Relaxed surfaces of Sr5In (Pnma)

Miller indices refer to the conventional cell with roughly a = 8.9 Å, b = 17.8 Å, c = 7.3 Å. A slab's termination, or an adsorbate's site, needn't be the most stable one. Unless it was free, the lattice is the bulk crystal's, which may come from another functional.

A (010) slab with N added as an adsorbate (4 In, 1 N and 20 Sr atoms), relaxed in RPBE with the first 20 atoms held:
25
Lattice="7.6903 0 0 0 9.0341 0 0 0 31.2042" pbc="T T F"
Sr 6.299 2.793 6.594
Sr 5.236 7.31 6.594
Sr 2.433 4.252 7.739
Sr 1.412 8.769 7.739
In 0.354 2.318 9.798
In 3.491 6.835 9.798
Sr 4.822 0.988 9.924
Sr 6.713 5.505 9.924
Sr 2.608 4.165 11.863
Sr 1.237 8.682 11.863
Sr 6.562 2.873 13.307
Sr 4.973 7.39 13.307
Sr 2.717 1.644 15.397
Sr 1.128 6.161 15.397
Sr 6.453 0.352 16.841
Sr 5.082 4.869 16.841
Sr 0.977 3.529 18.78
Sr 2.868 8.046 18.78
In 4.199 2.199 18.907
In 7.337 6.716 18.907
Sr 5.325 4.62 20.945
N 3.225 8.169 21.25
Sr 5.578 8.795 21.165
Sr 2.245 1.217 21.852
Sr 1.729 6.477 21.973

A (010) slab with N added as an adsorbate (4 In, 1 N and 20 Sr atoms), relaxed in RPBE with the first 20 atoms held:
25
Lattice="7.6903 0 0 0 9.0341 0 0 0 31.2042" pbc="T T F"
Sr 6.299 2.793 6.594
Sr 5.236 7.31 6.594
Sr 2.433 4.252 7.739
Sr 1.412 8.769 7.739
In 0.354 2.318 9.798
In 3.491 6.835 9.798
Sr 4.822 0.988 9.924
Sr 6.713 5.505 9.924
Sr 2.608 4.165 11.863
Sr 1.237 8.682 11.863
Sr 6.562 2.873 13.307
Sr 4.973 7.39 13.307
Sr 2.717 1.644 15.397
Sr 1.128 6.161 15.397
Sr 6.453 0.352 16.841
Sr 5.082 4.869 16.841
Sr 0.977 3.529 18.78
Sr 2.868 8.046 18.78
In 4.199 2.199 18.907
In 7.337 6.716 18.907
Sr 4.808 5.301 20.879
Sr 5.798 8.904 21.025
N 3.48 7.705 21.231
Sr 2.475 0.904 21.882
Sr 1.511 6.425 21.983

A (010) slab (4 In and 20 Sr atoms), relaxed in RPBE with the first 20 atoms held:
24
Lattice="7.6903 0 0 0 9.0341 0 0 0 31.2042" pbc="T T F"
Sr 6.299 2.793 6.594
Sr 5.236 7.31 6.594
Sr 2.433 4.252 7.739
Sr 1.412 8.769 7.739
In 0.354 2.318 9.798
In 3.491 6.835 9.798
Sr 4.822 0.988 9.924
Sr 6.713 5.505 9.924
Sr 2.608 4.165 11.863
Sr 1.237 8.682 11.863
Sr 6.562 2.873 13.307
Sr 4.973 7.39 13.307
Sr 2.717 1.644 15.397
Sr 1.128 6.161 15.397
Sr 6.453 0.352 16.841
Sr 5.082 4.869 16.841
Sr 0.977 3.529 18.78
Sr 2.868 8.046 18.78
In 4.199 2.199 18.907
In 7.337 6.716 18.907
Sr 6.247 0.241 20.975
Sr 5.269 4.765 20.972
Sr 2.426 1.723 22.105
Sr 1.412 6.263 22.107
